Relaxed surfaces of Ca5Ni2Sb (I4/mcm)

Miller indices refer to the conventional cell with roughly a = 7.7 Å, c = 14.5 Å. A slab's termination, or an adsorbate's site, needn't be the most stable one. Unless it was free, the lattice is the bulk crystal's, which may come from another functional.

A (001) slab (20 Ca, 8 Ni and 4 Sb atoms), relaxed in r2SCAN with the first 16 atoms held:
32
Lattice="7.6362 0 0 0 7.6362 0 0 0 28.1288" pbc="T T F"
Ca 0 0 11.217
Ni 3.016 0.802 11.217
Ni 6.834 3.016 11.217
Ca 3.818 3.818 11.217
Ni 0.802 4.62 11.217
Ni 4.62 6.834 11.217
Ca 5.158 1.34 13.205
Ca 1.34 2.478 13.205
Ca 6.296 5.158 13.205
Ca 2.478 6.296 13.205
Sb 0 0 14.924
Sb 3.818 3.818 14.924
Ca 2.478 1.34 16.644
Ca 6.296 2.478 16.644
Ca 1.34 5.158 16.644
Ca 5.158 6.296 16.644
Sb 0 0 7.994
Sb 3.818 3.818 7.994
Ca 5.174 1.356 9.135
Ca 1.356 2.462 9.135
Ca 6.28 5.174 9.135
Ca 2.462 6.28 9.135
Ca 0 0 18.496
Ca 3.818 3.818 18.496
Ni 4.632 0.814 18.688
Ni 0.814 3.004 18.688
Ni 6.822 4.632 18.688
Ni 3.004 6.822 18.688
Ca 2.45 1.368 20.51
Ca 6.269 2.45 20.51
Ca 1.368 5.186 20.51
Ca 5.186 6.269 20.51

A (001) slab (40 Ca, 16 Ni and 8 Sb atoms), relaxed in r2SCAN:
64
Lattice="7.6362 0 0 0 15.2723 0 0 0 29.8482" pbc="T T F"
Sb 3.815 3.913 7.919
Sb 7.633 15.177 7.919
Ca 5.152 1.354 9.032
Ca 1.334 2.465 9.032
Ca 6.227 5.224 9.283
Ca 2.447 6.293 9.267
Ca 6.265 12.798 9.267
Ca 2.409 13.866 9.283
Ca 5.173 9.014 9.385
Ca 1.355 10.077 9.385
Ca 7.606 0.073 11.117
Ca 3.788 3.745 11.117
Ni 0.769 4.683 11.217
Ni 4.639 6.888 11.247
Ni 2.985 8.479 11.189
Ni 6.804 10.612 11.189
Ni 0.821 12.202 11.247
Ni 4.587 14.407 11.217
Ni 3.026 0.785 11.257
Ni 6.844 3.033 11.257
Ca 7.633 7.616 11.424
Ca 3.815 11.474 11.424
Ca 5.149 1.332 13.18
Ca 1.331 2.486 13.18
Ca 6.291 5.082 13.206
Ca 2.52 6.256 13.2
Ca 6.338 12.834 13.2
Ca 2.473 14.009 13.206
Ca 5.098 8.922 13.252
Ca 1.28 10.168 13.252
Sb 0 0.035 14.924
Sb 3.818 3.783 14.924
Sb 0 7.608 14.924
Sb 3.818 11.483 14.924
Ca 1.345 5.082 16.642
Ca 5.116 6.256 16.648
Ca 2.538 8.922 16.596
Ca 6.356 10.168 16.596
Ca 1.298 12.834 16.648
Ca 5.163 14.009 16.642
Ca 2.487 1.332 16.668
Ca 6.305 2.486 16.668
Ca 0.003 7.616 18.424
Ca 3.821 11.474 18.424
Ni 4.61 0.785 18.591
Ni 0.792 3.033 18.591
Ni 6.868 4.683 18.631
Ni 2.997 6.888 18.602
Ni 6.815 12.202 18.602
Ni 3.049 14.407 18.631
Ca 0.03 0.073 18.731
Ca 3.848 3.745 18.731
Ni 4.651 8.479 18.66
Ni 0.833 10.612 18.66
Ca 2.463 9.014 20.464
Ca 6.281 10.077 20.464
Ca 1.409 5.224 20.565
Ca 5.189 6.293 20.581
Ca 1.371 12.798 20.581
Ca 5.227 13.866 20.565
Ca 2.485 1.354 20.816
Ca 6.303 2.465 20.816
Sb 3.822 3.913 21.93
Sb 0.003 15.177 21.93

A (112) slab (30 Ca, 12 Ni and 6 Sb atoms), relaxed in r2SCAN:
48
Lattice="9.172 0 0 0 10.7992 0 0 0 28.1142" pbc="T T F"
Ca 5.873 0.075 7.655
Ca 7.738 7.865 8.247
Ca 3.299 6.105 8.501
Ca 2.709 9.948 8.697
Ni 5.084 8.347 8.981
Sb 8.844 0.033 9.335
Ca 7.117 2.916 9.442
Sb 0.025 5.411 9.655
Ni 4.482 1.449 9.776
Ca 1.784 2.641 9.938
Ni 4.442 3.733 9.915
Ni 3.686 8.105 10.731
Ca 6.002 6.147 10.835
Ca 6.062 10.045 10.911
Ca 0.762 8.134 11.328
Ca 2.765 5.38 11.822
Ca 2.941 0.026 12.065
Ca 4.91 2.728 12.448
Ca 8.819 0.838 12.746
Ca 8.808 4.603 12.88
Ni 1.884 2.664 13.138
Ca 3.935 8.059 13.734
Sb 5.811 5.42 14.057
Ni 1.225 6.994 14.057
Ni 1.225 9.272 14.057
Sb 5.811 10.789 14.057
Ca 7.687 8.059 14.38
Ni 0.566 2.664 14.976
Ca 2.814 4.603 15.234
Ca 2.803 0.838 15.369
Ca 6.712 2.728 15.666
Ca 8.681 0.026 16.05
Ca 8.857 5.38 16.292
Ca 1.689 8.134 16.786
Ca 5.56 10.045 17.203
Ca 5.62 6.147 17.279
Ni 7.936 8.105 17.383
Ca 0.666 2.641 18.176
Ni 7.18 3.733 18.199
Ni 7.14 1.449 18.338
Sb 2.425 5.411 18.459
Ca 4.505 2.916 18.672
Sb 2.778 0.033 18.779
Ni 6.538 8.347 19.133
Ca 8.913 9.948 19.417
Ca 8.323 6.105 19.614
Ca 3.884 7.865 19.868
Ca 5.749 0.075 20.459

A (105) slab (40 Ca, 16 Ni and 8 Sb atoms), relaxed in r2SCAN with the first 26 atoms held:
64
Lattice="7.6362 0 0 -3.8181 20.4796 0 0 0 28.1367" pbc="T T F"
Ca 1.34 5.713 11.921
Ni -3.016 20.352 12.058
Ca 5.158 4.653 12.333
Ca 0 19.605 12.348
Ca -1.34 14.077 12.362
Ni 3.016 18.857 12.638
Ca 2.478 13.016 12.774
Sb 3.818 7.585 13.039
Ca 2.478 2.154 13.304
Ni -0.802 16.793 13.44
Ca 6.296 1.094 13.715
Ca 5.158 10.518 13.745
Ca 3.818 16.045 13.73
Ni 0.802 15.298 14.02
Ca 1.34 9.457 14.157
Sb 0 4.026 14.421
Ca -2.478 19.075 14.686
Ni 4.62 13.234 14.822
Ca 6.296 6.958 15.127
Ca 0 12.486 15.112
Ca 1.34 18.014 15.098
Ni 3.016 11.739 15.403
Ca 2.478 5.898 15.539
Sb 3.818 0.467 15.803
Ca -1.34 15.516 16.068
Ni -0.802 9.675 16.204
Sb -0.005 1.673 7.877
Ca 1.134 4.464 8.227
Ca 5.166 3.271 8.673
Sb 0.016 18.485 9.341
Ca 2.46 0.735 9.503
Ca 3.839 6.335 9.502
Ni 0.868 6.95 9.642
Ca 2.471 20.185 9.894
Ni -0.924 5.56 10.069
Ca 2.139 9.312 10.475
Ni 3.034 3.585 10.594
Sb 3.84 14.795 10.718
Ca 0.006 2.669 10.927
Ca -2.454 17.557 10.88
Ca -1.237 8.298 10.989
Ni 4.563 2.04 11.321
Ca 1.384 16.553 11.287
Sb 0.005 11.134 11.863
Ca 3.797 8.87 16.362
Ca 2.501 14.524 16.498
Ca 5.092 3.37 16.57
Ni 0.817 8.164 16.835
Ca 1.385 2.306 16.913
Sb 3.834 17.393 17.038
Ca 5.133 11.887 17.324
Ni 4.567 6.139 17.626
Ca -0.025 5.281 17.705
Ca 1.361 10.85 17.782
Ca 2.594 20.267 17.859
Ni 2.967 4.586 18.301
Ca -1.611 19.286 18.286
Ca -1.39 8.327 18.695
Ni 6.739 2.602 18.84
Ni 0.873 1.141 19.221
Ca 2.389 7.275 19.151
Ca 3.879 1.722 19.491
Ca 5.161 4.846 20.085
Ca 1.177 3.652 20.49

A (103) slab (30 Ca, 12 Ni and 6 Sb atoms), relaxed in r2SCAN with the first 19 atoms held:
48
Lattice="7.6362 0 0 -3.8181 13.6444 0 0 0 27.3711" pbc="T T F"
Ca 2.478 10.263 11.562
Sb 3.818 13.277 11.659
Ca 6.296 2.647 11.756
Ni -0.802 5.525 12.261
Ca 2.478 1.692 12.375
Ca 3.818 4.852 12.697
Ca 5.158 8.012 13.019
Ni 0.802 4.179 13.132
Ca 1.34 7.057 13.637
Sb 0 10.072 13.734
Ca 1.34 13.086 13.831
Ni 4.62 2.32 14.336
Ca -2.478 12.131 14.449
Ca 0 1.647 14.771
Ca -1.34 4.807 15.094
Ni 3.016 0.974 15.207
Ca 2.478 3.852 15.712
Sb 3.818 6.867 15.809
Ca 2.478 9.881 15.906
Ca -1.13 9.121 7.621
Sb 0.05 6.297 7.797
Ca 2.491 8.062 8.294
Ca 3.797 11.244 8.439
Ni -0.894 11.876 8.51
Ca 1.656 0.728 8.855
Ni 0.902 10.607 9.187
Ca 1.227 13.484 9.531
Ca 5.231 5.71 9.579
Sb 3.831 2.805 9.754
Ni 4.609 8.782 10.095
Ca 1.416 4.881 10.212
Ca -0.006 7.97 10.599
Ca -1.404 11.167 11
Ni 3.113 7.374 11.081
Ni 3.068 12.788 16.437
Ca -1.406 8.937 16.494
Ca -0.008 12.057 16.715
Ca 5.23 1.599 17.113
Ni -2.974 11.45 17.418
Ca 1.387 0.729 17.787
Sb -0.007 3.653 17.768
Ca 1.212 6.642 17.923
Ni 0.88 9.615 18.316
Ca 5.448 5.779 18.582
Ni -0.877 8.256 18.982
Ca 3.751 8.878 19.069
Ca 2.476 12.048 19.097
Ca -1.185 10.962 19.747
